Relaxed structures: NaCaInF6

In NaCaInF6, a fraction x of the Na atoms was replaced by Li. Every composition used one cell of 18 atoms with 2 of these sites, and the atoms and the lattice relaxed.

NaLiCa2In2F12 (P3), relaxed in PBEsol (Quantum ESPRESSO):
{"group": "P3", "cell": {"a": 5.798, "c": 6.946}, "sites": [["Ca", "1b", "1/3", "2/3", 0.3749], ["Ca", "1b", "1/3", "2/3", 0.8802], ["F", "3d", 0.0626, 0.3889, 0.6308], ["F", "3d", 0.065, 0.3695, 0.1282], ["F", "3d", 0.3894, 0.2943, 0.8859], ["F", "3d", 0.4003, 0.3056, 0.3789], ["In", "1c", "2/3", "1/3", 0.1326], ["In", "1c", "2/3", "1/3", 0.6354], ["Li", "1a", 0, 0, 0.0131], ["Na", "1a", 0, 0, 0.5015]]}

NaLiCa2In2F12 (P3), relaxed in r2SCAN (VASP):
{"group": "P3", "cell": {"a": 5.797, "c": 6.968}, "sites": [["Ca", "1b", "1/3", "2/3", 0.3756], ["Ca", "1b", "1/3", "2/3", 0.88], ["F", "3d", 0.063, 0.385, 0.6304], ["F", "3d", 0.0651, 0.3664, 0.1287], ["F", "3d", 0.3898, 0.2939, 0.8862], ["F", "3d", 0.3999, 0.3043, 0.3797], ["In", "1c", "2/3", "1/3", 0.1332], ["In", "1c", "2/3", "1/3", 0.6359], ["Li", "1a", 0, 0, 0.0129], ["Na", "1a", 0, 0, 0.4966]]}

LiCaInF6 (P3), relaxed in HSE06 (VASP):
{"group": "P3", "cell": {"a": 5.691, "c": 3.556}, "sites": [["Ca", "1b", "1/3", "2/3", 0.7533], ["F", "3d", 0.0616, 0.3716, 0.2566], ["F", "3d", 0.3861, 0.2914, 0.7693], ["In", "1c", "2/3", "1/3", 0.2724], ["Li", "1a", 0, 0, 0.0055]]}

LiCaInF6 (P3), relaxed in PBEsol (Quantum ESPRESSO):
{"group": "P3", "cell": {"a": 5.664, "c": 3.517}, "sites": [["Ca", "1b", "1/3", "2/3", 0.2459], ["F", "3d", 0.0644, 0.6925, 0.743], ["F", "3d", 0.3854, 0.0937, 0.2314], ["In", "1c", "2/3", "1/3", 0.7291], ["Li", "1a", 0, 0, 0.9929]]}

LiCaInF6 (P3), relaxed in r2SCAN (VASP):
{"group": "P3", "cell": {"a": 5.664, "c": 3.53}, "sites": [["Ca", "1b", "1/3", "2/3", 0.7537], ["F", "3d", 0.0653, 0.3694, 0.2562], ["F", "3d", 0.3854, 0.2899, 0.7686], ["In", "1c", "2/3", "1/3", 0.2717], ["Li", "1a", 0, 0, 0.0094]]}
